Relaxed crystal structures

LuCuS2 (P21/c), relaxed in r2SCAN:
{"group": "P2_1/c", "cell": {"a": 6.297, "b": 6.874, "c": 6.633, "beta": 97.16}, "sites": [["Lu", "4e", 0.3046, 0.0478, 0.1968], ["Cu", "4e", 0.0894, 0.6548, 0.0548], ["S", "4e", 0.0898, 0.3846, 0.2831], ["S", "4e", 0.4327, 0.7271, 0.0045]]}

Lu4Cu6S9 (P-1), relaxed in r2SCAN:
{"group": "P-1", "cell": {"a": 6.647, "b": 6.649, "c": 9.626, "alpha": 96.89, "beta": 76.79, "gamma": 120.73}, "sites": [["Lu", "2i", 0.6119, -0.0069, 0.1669], ["Lu", "2i", 0.9378, 0.6677, 0.1664], ["Cu", "2i", 0.8572, -0.0047, 0.4142], ["Cu", "2i", 0.1957, 0.6724, 0.4154], ["Cu", "2i", 0.5343, 0.3349, 0.4133], ["S", "1a", 0, 0, 0], ["S", "2i", 0.3204, 0.6805, -0.0001], ["S", "2i", 0.2219, -0.0038, 0.331], ["S", "2i", 0.8872, 0.3344, 0.3299], ["S", "2i", 0.5533, 0.663, 0.3302]]}

LuCuS2 (P2/m), relaxed in r2SCAN:
{"group": "P2/m", "cell": {"a": 6.644, "b": 3.835, "c": 6.122, "beta": 89.59}, "sites": [["Lu", "1a", 0, 0, 0], ["Lu", "1e", 0.5, 0.5, 0], ["Cu", "2m", 0.6738, 0, 0.3794], ["S", "2m", 0.3335, 0, 0.2448], ["S", "2n", 0.8308, 0.5, 0.2475]]}

LuBS3 (R-3c), no spin, relaxed in r2SCAN:
{"group": "R-3c", "cell": {"a": 6.098, "c": 19.445}, "sites": [["Lu", "6b", 0, 0, 0], ["B", "6a", 0, 0, 0.25], ["S", "18e", 0.2979, 0, 0.25]]}

Lu4N2S3 (Pnnm), relaxed in r2SCAN:
{"group": "Pnnm", "cell": {"a": 6.492, "b": 14.24, "c": 3.703}, "sites": [["Lu", "4g", 0.2105, 0.9365, 0], ["Lu", "4g", 0.7111, 0.3452, 0], ["N", "4g", 0.1218, 0.0833, 0], ["S", "2c", 0, 0.5, 0], ["S", "4g", 0.3029, 0.296, 0]]}

LuCuS2 (Cm), relaxed in r2SCAN:
{"group": "Cm", "cell": {"a": 32.976, "b": 3.867, "c": 6.169, "beta": 89.68}, "sites": [["Lu", "2a", 0.997, 0, 0.997], ["Lu", "2a", 0.5978, 0, 1.0078], ["Lu", "2a", 0.2052, 0, 0.0112], ["Lu", "2a", 0.7979, 0, 0.5083], ["Lu", "2a", 0.4053, 0, 0.5047], ["Cu", "2a", 0.5315, 0, 0.3971], ["Cu", "2a", 0.1333, 0, 0.3912], ["Cu", "2a", 0.6701, 0, 0.6302], ["Cu", "2a", 0.332, 0, 0.1254], ["Cu", "2a", 0.8685, 0, 0.8895], ["S", "2a", 0.067, 0, 0.2636], ["S", "2a", 0.6666, 0, 0.2539], ["S", "2a", 0.2682, 0, 0.2729], ["S", "2a", 0.8666, 0, 0.2665], ["S", "2a", 0.4686, 0, 0.2443], ["S", "2a", 0.5338, 0, 0.7679], ["S", "2a", 0.1353, 0, 0.7711], ["S", "2a", 0.7336, 0, 0.7735], ["S", "2a", 0.3347, 0, 0.748], ["S", "2a", 0.9324, 0, 0.7459]]}
